Relaxed structures from a DFT study of these cases:
- an O vacancy near the interface of amorphous Al2O3 on amorphous InGaZn4O7
- an O vacancy with added H near the interface of amorphous Al2O3 on amorphous InGaZn4O7

They can include metastable forms and reference structures, such as a clean host or a free molecule. Learned potentials proposed many of the starting structures, and made any amorphous part.

A periodic cell (Al52Ga11HIn11O154Zn44, charge +3), relaxed in r2SCAN:
273
Lattice="11 0 0 0 11 0 0 0 25.5228" pbc="T T T"
Zn 3.489 4.343 0.039
Zn 0.576 1.375 0.197
O 5.434 3.799 0.156
O 8.596 7.767 0.203
Al 10.674 4.577 0.338
Zn 2.241 6.943 0.349
Zn 5.104 8.636 0.415
Ga 6.64 0.503 0.502
Zn 10.531 7.866 0.551
O 7.042 9.741 0.564
In 7.591 5.843 0.697
O 3.206 8.822 0.788
Zn 8.607 2.335 1.385
O 2.984 5.585 1.423
O 6.022 7.215 1.463
O 3.89 1.906 1.639
O 10.43 1.595 1.811
O 6.856 1.391 2.096
O 7.755 4.007 2.059
O 10.855 4.472 2.132
O 0.876 7.585 2.135
In 7.759 8.473 2.135
In 5.686 3.213 2.25
Zn 4.449 6.524 2.375
Zn 1.361 5.686 2.6
O 8.709 6.619 2.593
Zn 2.372 8.885 2.626
Zn 10.689 10.916 2.719
Ga 3.048 0.983 3.002
O 9.561 9.373 2.965
O 1.668 10.694 2.984
Zn 0.337 2.791 3.186
O 4.883 4.899 3.322
In 8.964 4.828 3.642
Zn 10.513 7.71 3.581
O 3.793 7.909 3.639
O 6.964 9.623 3.654
O 4.394 0.007 3.783
Zn 6.317 0.646 3.823
O 2.169 2.434 3.829
O 5.473 2.528 4.366
Zn 5.261 8.994 4.403
O 1.962 5.481 4.475
Ga 8.673 10.061 4.596
O 10.231 3.409 4.737
In 3.452 3.866 4.651
O 10.31 0.22 4.757
Zn 5.77 5.791 4.817
O 0.978 8.444 4.896
Zn 1.1 10.409 5.012
O 9.984 6.359 5.069
Zn 2.641 7.307 5.13
O 7.68 0.483 5.334
O 7.589 5.046 5.278
O 6.4 7.427 5.549
Zn 4.282 0.582 5.646
In 0.395 4.88 5.797
O 8.972 8.713 5.819
Zn 9.455 1.593 5.892
Ga 8.186 6.923 5.884
In 6.467 3.285 6.141
O 4.668 4.694 6.091
O 2.425 0.248 6.166
O 5.005 9.782 6.181
In 10.812 8.042 6.636
O 1.816 3.593 6.716
Zn 6.617 10.824 6.836
O 3.282 7.694 6.914
O 5.396 1.502 6.997
Zn 1.501 1.669 6.976
O 8.245 2.505 7.116
Zn 5.35 8.15 7.182
Zn 2.884 9.622 7.335
O 0.614 6.231 7.496
O 10.742 1.419 7.654
O 8.784 6.962 7.726
O 0.911 9.355 7.755
Zn 4.697 5.158 7.971
O 6.289 4.072 8.207
Zn 2.315 6.933 8.391
O 6.748 9.684 8.379
Zn 4.242 1.241 8.526
Zn 9.787 2.891 8.475
O 5.649 6.793 8.503
Ga 2.004 3.861 8.557
Zn 7.029 2.327 8.678
Zn 7.365 5.69 8.666
Zn 0.134 10.802 8.735
O 3.88 10.343 8.895
O 2.575 2.132 8.961
Zn 10.405 5.841 9.052
In 8.314 8.564 9.067
O 8.901 4.573 9.178
O 3.142 5.165 9.16
O 0.446 4.038 9.489
O 9.539 10.114 9.704
O 5.735 1.456 9.844
Zn 5.684 10.267 9.989
O 8.642 2.082 10.058
O 2.432 7.708 10.137
O 7.596 7.087 10.366
Zn 5.59 7.304 10.356
O 10.635 7.165 10.525
O 1.151 10.872 10.475
Ga 8.572 0.36 10.719
In 2.951 9.658 10.658
Ga 8.464 3.804 10.824
In 2.185 1.699 11.003
Zn 3.485 5.136 11.178
Ga 5.488 2.46 11.333
O 4.832 8.825 11.275
O 7.112 10.478 11.286
O 6.749 3.828 11.437
Zn 0.437 4.418 11.435
Ga 1.214 7.367 11.435
O 3.808 3.23 11.617
Zn 10.801 9.905 11.629
O 3.666 0.396 11.681
Zn 9.007 6.886 11.665
O 9.581 4.889 11.8
O 5.019 6.087 11.855
O 9.656 0.372 12.204
O 0.73 2.626 12.172
O 1.699 5.736 12.206
O 9.239 8.728 12.483
O 1.487 8.963 12.579
Zn 6.532 5.31 12.734
Zn 4.661 7.678 12.942
Zn 7.48 9.597 12.921
Ga 10.21 1.857 13.02
O 5.744 1.63 13.097
Al 4.217 0.524 13.327
O 8.692 2.874 13.374
O 8.101 6.213 13.664
Zn 4.301 3.295 13.78
Zn 9.403 4.748 13.771
O 3.074 7.262 14.037
Zn 10.023 8.178 14.028
Al 1.833 5.862 14.108
O 6.217 8.187 14.087
O 4.075 9.892 14.103
O 3.25 1.647 14.168
Ga 7.086 2.474 14.158
Zn 1.629 2.676 14.165
Al 2.468 8.874 14.177
O 6.168 4.133 14.318
O 0.19 4.429 14.343
O 2.88 4.427 14.335
O 0.101 1.421 14.508
O 0.51 7.213 14.523
O 6.969 10.492 14.604
Al 7.467 7.282 14.956
Al 5.522 9.593 15.208
O 8.851 8.206 15.667
O 7.585 1.817 15.849
O 2.157 9.403 15.927
Al 7.725 0.089 16.036
Al 10.565 1.198 16.128
Al 0.22 4.173 16.113
Al 5.885 4.733 16.052
H 1.896 10.354 16.058
O 9.485 10.771 16.099
O 1.734 3.113 16.249
O 4.674 3.217 16.17
Al 3.114 4.302 16.192
O 1.574 5.627 16.171
O 4.354 5.697 16.21
Al 0.243 6.764 16.213
O 6.928 6.335 16.311
O 5.24 0.099 16.529
O 9.994 5.573 16.554
O 5.892 8.733 16.733
O 10.22 2.854 16.846
O 7.367 4.109 16.947
Al 9.669 9.195 16.916
O 0.86 0.57 17.051
Al 4.822 1.734 17.094
O 0.166 8.252 17.131
Al 7.748 2.506 17.526
Al 8.458 5.399 17.466
Al 1.705 1.972 17.588
Al 1.773 8.825 17.707
Al 3.657 6.167 17.762
O 7.527 10.809 17.777
Al 6.404 7.415 17.9
O 3.327 1.484 17.995
Al 5.89 10.128 18.015
O 3.123 4.532 18.078
O 6.118 2.261 18.264
O 2.53 7.367 18.347
O 5.133 6.424 18.631
O 7.818 6.588 18.631
O 9.442 9.422 18.648
O 8.939 1.793 18.689
O 2.18 10.091 18.797
O 1.1 2.906 18.946
O 9.138 4.453 18.929
Al 10.257 3.041 19.006
O 6.016 8.744 19.148
Al 8.878 0.073 19.203
Al 3.316 0.322 19.335
O 5.047 0.045 19.387
Al 2.522 4.106 19.702
Al 5.712 3.025 19.783
O 1.139 5.378 19.947
O 0.725 8.423 20.031
Al 9.974 8.373 19.969
O 6.515 4.572 20.094
Al 8.269 5.516 20.135
O 3.943 2.992 20.211
O 10.624 0.287 20.256
Al 5.286 5.818 20.276
Al 2.004 7.033 20.255
Al 1.093 10.161 20.436
O 9.546 6.785 20.462
O 7.755 10.901 20.543
O 3.59 5.53 20.625
Al 5.058 8.562 20.62
O 2.404 0.361 20.831
Al 6.096 0.276 20.928
O 10.443 3.101 20.854
O 3.306 8.284 20.915
O 5.947 2.008 21.198
Al 0.438 4.516 21.333
O 5.889 7.111 21.283
O 9.34 9.07 21.464
Al 10.703 1.506 21.63
O 5.301 9.903 21.7
Al 4.349 2.549 21.932
O 2.053 3.853 21.89
O 8.305 5.537 21.997
O 1.794 6.66 22.08
Al 9.015 7.299 22.15
Al 8.454 10.476 22.181
O 0.881 10.033 22.374
O 9.219 1.153 22.497
Al 3.231 5.333 22.488
Al 2.307 0.292 22.622
Al 2.945 8.048 22.73
O 3.96 1.077 22.792
O 4.686 4.07 22.808
O 1.047 1.645 22.857
O 10.711 4.848 22.926
O 6.847 0.266 22.988
O 4.18 6.808 23.15
O 7.647 7.863 23.086
Al 5.968 7.196 23.167
O 10.423 7.511 23.245
Al 8.885 4.601 23.35
O 7.507 3.369 23.405
Al 5.066 10.493 23.421
Al 7.879 1.646 23.537
Al 10.668 9.274 23.505
O 3.234 9.798 23.469
Al 0.781 6.362 23.64
Al 1.578 3.284 23.681
O 9.017 9.921 23.83
Al 5.999 4.193 24.038
O 2.219 5.072 24.023
O 5.743 8.836 24.125
O 1.91 7.848 24.211
O 6.499 5.846 24.278
O 2.981 2.734 24.646
Al 7.746 8.885 24.563
Al 2.133 9.547 25.029
O 5.038 0.388 25.087
O 0.37 3.172 25.055
O 9.057 4.737 25.128
O 0.314 9.502 25.187
O 8.022 1.46 25.26
O 2.165 0.33 25.398
O 0.337 6.144 25.421
Al 3.611 1.371 25.493

A periodic cell (Al52Ga11HIn11O154Zn44, charge +1), relaxed in r2SCAN:
273
Lattice="11 0 0 0 11 0 0 0 25.5228" pbc="T T T"
Al 3.604 1.355 0
Zn 3.496 4.346 0.052
Zn 0.555 1.343 0.223
O 5.44 3.796 0.165
O 8.586 7.755 0.192
Al 10.655 4.564 0.345
Zn 2.215 6.953 0.387
Zn 5.091 8.621 0.414
Ga 6.635 0.488 0.516
Zn 10.516 7.863 0.551
O 7.038 9.727 0.564
In 7.577 5.819 0.696
O 3.201 8.819 0.798
Zn 8.608 2.292 1.424
O 2.977 5.579 1.428
O 6.011 7.194 1.448
O 3.902 1.864 1.67
O 10.418 1.544 1.836
O 6.858 1.358 2.118
O 7.742 3.971 2.06
O 10.838 4.451 2.134
O 0.873 7.566 2.114
In 7.753 8.452 2.132
In 5.673 3.176 2.273
Zn 4.451 6.498 2.382
Zn 1.348 5.66 2.595
O 8.684 6.582 2.561
Zn 2.361 8.881 2.655
Zn 10.735 10.881 2.808
Ga 3.045 0.94 3.044
O 9.552 9.347 2.961
O 1.677 10.668 2.99
Zn 0.334 2.758 3.175
O 4.864 4.864 3.326
In 8.942 4.801 3.64
Zn 10.496 7.679 3.574
O 3.8 7.891 3.622
O 6.955 9.581 3.659
Zn 6.323 0.606 3.849
O 2.162 2.42 3.81
O 4.41 10.969 3.797
O 5.468 2.494 4.388
Zn 5.258 8.953 4.446
O 1.952 5.446 4.451
Ga 8.658 10.014 4.609
O 10.204 3.354 4.711
In 3.429 3.828 4.686
O 10.296 0.159 4.796
Zn 5.739 5.755 4.83
O 0.94 8.364 4.861
O 9.958 6.288 5.038
Zn 2.616 7.277 5.082
O 7.563 5.009 5.269
Zn 1.009 10.305 5.284
O 7.678 0.435 5.357
O 6.367 7.386 5.57
Zn 4.335 0.565 5.664
In 0.381 4.813 5.759
O 8.946 8.63 5.789
Zn 9.456 1.579 5.907
Ga 8.142 6.857 5.911
O 4.662 4.662 6.099
O 2.484 0.258 6.152
In 6.468 3.245 6.172
O 5.053 9.766 6.211
In 10.765 7.941 6.629
O 1.863 3.582 6.656
O 3.305 7.707 6.823
Zn 6.655 10.796 6.915
O 5.432 1.466 7.029
Zn 1.565 1.655 6.998
O 8.237 2.482 7.132
Zn 5.401 8.154 7.251
Zn 2.925 9.607 7.343
O 0.602 6.155 7.434
O 0.824 9.525 7.41
O 10.754 1.5 7.578
O 8.768 6.898 7.729
Zn 4.721 5.141 7.976
O 6.285 4.053 8.204
Zn 2.38 6.79 8.211
O 6.775 9.609 8.433
Zn 9.763 2.889 8.523
Ga 2.009 3.832 8.516
Zn 4.289 1.185 8.567
O 5.639 6.771 8.559
Zn 0.109 10.851 8.614
Zn 7.052 2.369 8.759
Zn 7.335 5.641 8.841
O 2.623 2.127 8.899
O 3.891 10.302 8.907
Zn 10.293 5.739 8.972
O 3.156 5.112 9.121
In 8.365 8.492 9.165
O 8.835 4.488 9.306
O 0.442 4.008 9.431
O 9.548 10.149 9.632
O 2.4 7.688 9.846
O 5.762 1.412 9.906
O 8.623 2.079 10.08
Zn 5.702 10.21 10.097
O 10.449 7.204 10.232
O 1.161 10.986 10.265
Zn 5.564 7.307 10.422
O 7.568 7.069 10.462
In 2.865 9.61 10.643
Ga 8.554 0.366 10.696
In 2.19 1.699 10.961
Ga 1.093 7.274 11.048
Ga 8.477 3.739 11.069
Zn 3.466 5.156 11.161
Ga 5.481 2.494 11.345
O 4.752 8.83 11.28
O 7.216 10.341 11.319
O 6.666 3.928 11.354
Zn 0.448 4.367 11.407
Zn 10.789 9.957 11.392
O 3.784 3.236 11.579
O 3.592 0.359 11.722
O 9.652 4.977 11.799
Zn 9.044 7.027 11.779
O 4.929 6.14 11.934
O 1.702 5.773 12.047
O 1.297 8.841 11.984
O 0.711 2.583 12.131
O 9.65 0.364 12.192
Zn 6.511 5.385 12.72
O 9.534 8.717 12.654
O 8.541 2.787 13
Zn 4.6 7.781 13.006
Zn 8.032 9.849 13.028
O 5.719 1.651 13.098
Ga 10.174 1.899 13.051
Al 4.183 0.579 13.346
O 8.052 6.24 13.605
Zn 4.242 3.383 13.751
Zn 9.691 5.229 13.756
Zn 0.186 8.88 13.78
Al 1.856 6.055 14.008
Ga 7.099 2.538 14.108
O 0.152 6.8 14.133
O 2.943 7.503 14.084
O 3.226 1.741 14.161
Zn 1.539 2.641 14.169
O 6.168 8.12 14.189
O 4.132 10.004 14.224
O 6.135 4.163 14.297
O 2.825 4.563 14.259
O 10.921 3.969 14.363
O 0.031 1.312 14.506
Al 2.51 9.131 14.629
O 7.106 10.454 14.619
Al 7.575 7.321 14.932
Al 5.636 9.56 15.156
O 7.654 1.892 15.814
O 9.007 8.03 15.776
Al 10.93 6.865 15.918
Al 5.851 4.795 16.023
O 1.397 5.711 16.01
Al 7.648 0.158 16.11
Al 10.566 1.162 16.149
Al 0.157 4.191 16.088
Al 3.031 4.421 16.115
O 1.724 3.177 16.225
O 4.624 3.31 16.163
O 4.309 5.788 16.181
O 9.421 10.805 16.201
O 6.937 6.376 16.303
O 2.609 9.441 16.43
O 5.418 0.229 16.503
O 9.897 5.524 16.476
H 2.238 10.36 16.532
O 5.94 8.817 16.762
Al 9.743 9.196 16.867
O 10.276 2.829 16.958
O 7.3 4.144 16.961
O 0.252 8.245 17.033
O 0.894 0.588 17.066
Al 4.827 1.815 17.063
Al 8.395 5.446 17.423
Al 1.708 2.022 17.548
Al 7.752 2.559 17.537
Al 3.676 6.199 17.772
O 3.329 1.481 17.948
Al 6.418 7.459 17.888
Al 1.741 8.743 17.905
O 7.509 10.875 17.868
O 3.069 4.591 18.027
Al 5.878 10.176 18.027
O 6.106 2.306 18.265
O 2.559 7.316 18.492
O 5.164 6.421 18.617
O 7.803 6.609 18.647
O 9.476 9.43 18.622
O 8.904 1.823 18.74
O 9.127 4.467 18.9
O 2.132 10.112 18.908
O 1.142 2.911 18.96
Al 10.263 3.047 18.957
Al 8.855 0.078 19.184
O 5.976 8.769 19.161
Al 3.276 0.374 19.344
O 5.008 0.07 19.394
Al 2.506 4.109 19.636
Al 5.707 3.039 19.791
O 1.144 5.346 19.995
O 0.73 8.409 19.996
Al 9.972 8.384 19.95
O 6.511 4.58 20.121
Al 8.282 5.52 20.112
O 3.926 3.009 20.183
O 10.615 0.279 20.284
Al 5.291 5.835 20.271
Al 2.028 6.99 20.293
O 9.542 6.8 20.456
Al 1.094 10.176 20.462
O 3.594 5.534 20.636
Al 5.035 8.58 20.635
O 7.747 10.894 20.559
O 10.452 3.088 20.839
Al 6.081 0.283 20.907
O 2.39 0.429 20.87
O 3.295 8.288 20.966
O 5.906 2.007 21.204
O 5.872 7.128 21.291
Al 0.465 4.458 21.359
O 9.36 9.073 21.471
Al 10.692 1.504 21.633
O 5.288 9.926 21.707
Al 4.29 2.554 21.921
O 2.08 3.812 21.951
O 8.322 5.53 21.989
O 1.8 6.64 22.108
Al 9.02 7.294 22.14
Al 8.453 10.477 22.182
O 0.894 10.012 22.381
O 9.211 1.155 22.512
Al 3.233 5.316 22.509
Al 2.298 0.3 22.65
O 3.944 1.093 22.829
O 4.677 4.057 22.818
Al 2.947 8.039 22.76
O 1.016 1.632 22.896
O 10.719 4.814 22.94
O 6.844 0.263 23.017
O 7.649 7.856 23.077
O 4.18 6.793 23.176
Al 5.967 7.189 23.166
O 10.425 7.494 23.244
Al 8.883 4.592 23.345
O 7.503 3.36 23.405
Al 5.064 10.505 23.429
Al 10.663 9.259 23.495
O 3.235 9.795 23.491
Al 7.874 1.638 23.555
Al 1.571 3.268 23.723
Al 0.782 6.344 23.656
O 9.015 9.912 23.83
Al 5.994 4.178 24.038
O 2.217 5.065 24.053
O 5.744 8.829 24.124
O 1.905 7.838 24.23
O 6.502 5.831 24.266
Al 7.739 8.877 24.558
O 2.969 2.728 24.696
Al 2.126 9.54 25.041
O 5.032 0.376 25.105
O 0.357 3.151 25.088
O 9.046 4.727 25.123
O 0.305 9.495 25.178
O 8.014 1.456 25.279
O 2.155 0.322 25.401
O 0.317 6.13 25.426

A periodic cell (Al52Ga11HIn11O154Zn44, charge +3), relaxed in r2SCAN:
273
Lattice="11 0 0 0 11 0 0 0 25.5228" pbc="T T T"
Al 3.627 1.365 0.012
Zn 3.513 4.336 0.051
O 5.459 3.818 0.179
O 8.595 7.762 0.199
Zn 0.578 1.367 0.261
Al 10.697 4.544 0.331
Zn 2.227 6.996 0.442
Zn 5.111 8.628 0.443
Ga 6.631 0.494 0.528
Zn 10.51 7.835 0.63
O 7.027 9.731 0.576
In 7.603 5.82 0.72
O 3.226 8.855 0.817
Zn 8.594 2.324 1.405
O 2.99 5.575 1.416
O 6.03 7.196 1.458
O 3.897 1.915 1.661
O 10.405 1.574 1.819
O 6.848 1.387 2.11
O 7.74 3.989 2.071
O 10.863 4.436 2.116
O 0.905 7.572 2.131
In 7.753 8.457 2.148
In 5.675 3.207 2.281
Zn 4.453 6.51 2.372
O 8.713 6.593 2.546
Zn 1.357 5.644 2.579
Zn 2.376 8.918 2.667
Zn 10.697 10.893 2.746
Ga 3.035 0.981 3.024
O 9.557 9.349 2.956
O 1.657 10.704 2.989
Zn 0.312 2.766 3.191
O 4.865 4.89 3.325
In 8.933 4.822 3.644
Zn 10.52 7.705 3.576
O 3.81 7.913 3.604
O 6.967 9.626 3.649
Zn 6.314 0.638 3.836
O 2.15 2.449 3.798
O 4.397 10.996 3.754
O 5.439 2.516 4.382
O 1.952 5.487 4.439
Zn 5.253 9.003 4.41
Ga 8.661 10.064 4.598
O 10.192 3.399 4.715
In 3.419 3.86 4.664
O 10.286 0.214 4.75
Zn 5.728 5.813 4.817
O 0.959 8.441 4.843
O 9.944 6.354 5.022
Zn 2.62 7.31 5.059
Zn 1.052 10.402 5.122
O 7.675 0.493 5.337
O 7.551 5.055 5.261
O 6.371 7.446 5.533
Zn 4.305 0.629 5.622
In 0.371 4.875 5.729
O 8.943 8.708 5.815
Zn 9.434 1.604 5.907
Ga 8.147 6.919 5.871
O 2.45 0.327 6.106
O 4.642 4.712 6.071
In 6.443 3.307 6.151
O 5.019 9.833 6.16
O 1.819 3.615 6.633
In 10.794 8.056 6.599
O 3.283 7.777 6.793
Zn 6.61 10.87 6.859
O 5.395 1.538 7.002
Zn 1.484 1.688 6.955
O 8.206 2.527 7.127
Zn 5.343 8.214 7.189
Zn 2.878 9.679 7.308
O 0.6 6.235 7.382
O 0.84 9.555 7.509
O 10.706 1.509 7.586
O 8.723 6.942 7.697
Zn 4.669 5.179 7.939
O 6.242 4.102 8.2
Zn 2.359 6.885 8.193
O 6.674 9.701 8.382
Zn 4.211 1.293 8.505
Zn 9.717 2.928 8.495
Ga 1.94 3.895 8.479
O 5.56 6.83 8.497
Zn 7.003 2.383 8.704
Zn 7.268 5.737 8.741
Zn 0.079 10.876 8.682
Zn 10.241 5.81 8.818
O 2.552 2.207 8.911
O 3.79 10.43 8.866
In 8.301 8.616 9.013
O 3.095 5.171 9.078
O 8.774 4.587 9.249
O 0.343 4.048 9.358
O 9.462 10.225 9.575
O 2.445 7.762 9.843
O 5.681 1.527 9.862
Zn 5.659 10.377 10.012
O 8.595 2.164 10.102
O 10.474 7.206 10.138
O 7.5 7.196 10.328
Zn 5.496 7.413 10.341
O 1.035 0.066 10.388
In 2.786 9.737 10.607
Ga 8.619 0.43 10.7
In 2.114 1.795 10.94
Ga 8.345 3.861 10.936
Zn 3.513 5.287 11.046
Ga 1.074 7.413 10.98
O 4.747 9.002 11.141
Ga 5.426 2.598 11.305
Zn 0.254 4.435 11.287
O 7.163 10.527 11.277
O 6.595 4.049 11.415
Zn 9.014 7.017 11.483
O 3.752 3.376 11.624
O 3.514 0.481 11.693
O 9.472 5.069 11.826
Zn 10.881 10.037 11.821
O 1.587 5.77 11.871
O 4.885 6.337 11.893
O 0.668 2.717 12.143
O 1.343 8.86 12.058
O 9.61 0.433 12.287
O 9.39 8.663 12.52
Zn 6.382 5.58 12.788
Zn 4.423 8.267 12.879
Zn 7.83 9.82 12.871
O 5.691 1.672 12.992
Ga 10.156 2.023 13.104
O 8.495 2.893 13.097
Al 4.182 0.597 13.303
Al 1.82 5.987 13.632
Zn 4.205 3.441 13.697
Zn 9.094 4.914 13.749
O 7.893 6.484 13.831
O 3.026 7.201 13.832
O 4.46 10.065 14.033
Ga 7.001 2.457 14.056
Zn 1.592 2.635 14.072
Zn 9.825 7.73 14.063
O 3.283 1.779 14.209
O 10.623 3.92 14.281
O 6.105 4.148 14.294
O 2.618 4.499 14.309
O 0.19 1.25 14.422
O 0.345 6.618 14.43
O 5.476 7.747 14.676
O 7.268 9.644 14.692
Al 3.904 7.104 15.293
Al 7.249 7.647 15.26
O 7.426 1.494 15.623
Al 5.091 9.456 15.553
O 9.035 7.919 15.886
Al 10.608 0.971 16.004
Al 10.706 3.825 15.991
Al 7.776 10.764 15.957
Al 5.987 4.647 16.057
O 9.584 10.561 16.072
O 4.594 3.242 16.192
Al 2.976 4.349 16.152
O 4.425 5.655 16.188
Al 0.46 6.607 16.192
O 1.431 3.312 16.306
O 2.13 6.084 16.396
O 6.974 6.252 16.445
O 3.622 8.5 16.371
O 9.781 2.452 16.569
O 10.19 5.403 16.686
O 5.203 10.976 16.659
O 7.542 3.961 16.801
O 6.391 8.74 16.81
O 0.559 8.275 16.876
Al 9.932 9.028 16.904
Al 4.822 1.719 17.078
O 0.857 0.77 17.209
Al 7.926 2.28 17.324
Al 8.468 5.376 17.469
Al 2.256 8.605 17.531
H 1.415 10.977 17.598
Al 1.733 2.26 17.697
O 7.634 10.923 17.768
Al 3.515 6.07 17.851
O 3.303 1.548 18.01
Al 6.436 7.349 18.001
O 6.192 2.245 18.149
O 3.055 4.397 18.116
Al 6.032 10.15 18.116
O 2.288 10.122 18.33
O 5.114 6.303 18.593
O 9.585 9.384 18.611
O 7.864 6.566 18.719
O 2.603 7.315 18.662
O 8.971 1.808 18.814
O 9.16 4.449 18.974
O 0.964 2.926 19.082
Al 8.935 0.06 19.217
Al 3.316 0.225 19.239
O 5.906 8.7 19.163
Al 10.17 3.041 19.306
O 5.072 0.069 19.416
Al 5.805 2.979 19.699
Al 2.559 4.138 19.863
O 1.158 5.407 20.021
Al 9.998 8.316 19.968
O 6.56 4.543 20.085
O 0.74 8.469 20.139
O 4.022 3.005 20.215
Al 8.295 5.497 20.18
O 10.601 0.317 20.35
Al 5.31 5.764 20.273
Al 1.998 7.072 20.359
O 9.634 6.73 20.518
O 7.761 10.834 20.525
O 2.381 0.132 20.744
O 3.628 5.511 20.689
Al 5.029 8.523 20.681
Al 0.91 10.125 20.698
Al 6.117 0.265 20.971
O 3.303 8.292 21.037
O 10.392 3.158 21.074
O 6.06 2.016 21.155
O 5.886 7.068 21.289
Al 0.445 4.599 21.418
O 9.345 9.049 21.434
Al 10.706 1.526 21.743
O 5.339 9.867 21.721
Al 4.485 2.556 21.902
O 2.063 3.868 21.883
O 8.305 5.547 22.027
O 1.813 6.65 22.159
Al 9.054 7.301 22.182
Al 8.463 10.442 22.183
O 9.222 1.119 22.546
Al 3.27 5.327 22.54
O 0.839 10.076 22.514
Al 2.383 0.278 22.58
O 4.022 1.053 22.661
O 1.142 1.637 22.822
O 4.731 4.061 22.823
Al 2.98 8.036 22.822
O 6.851 0.261 22.969
O 10.711 4.924 22.992
O 7.658 7.883 23.071
O 4.211 6.79 23.213
Al 6 7.173 23.176
O 10.441 7.546 23.297
O 7.521 3.356 23.416
Al 8.884 4.607 23.38
Al 5.091 10.472 23.431
O 3.245 9.82 23.498
Al 7.876 1.632 23.558
Al 1.653 3.255 23.694
Al 0.791 6.374 23.703
Al 10.664 9.283 23.65
O 9.007 9.912 23.849
O 2.246 5.039 24.049
Al 6.028 4.186 24.066
O 5.754 8.82 24.141
O 6.56 5.833 24.275
O 1.919 7.87 24.272
O 3.065 2.706 24.616
Al 7.733 8.873 24.579
O 0.413 3.143 25.035
O 5.046 0.401 25.067
Al 2.138 9.575 25.084
O 9.068 4.697 25.154
O 8.011 1.441 25.275
O 0.318 9.508 25.297
O 2.171 0.349 25.44
O 0.345 6.13 25.456
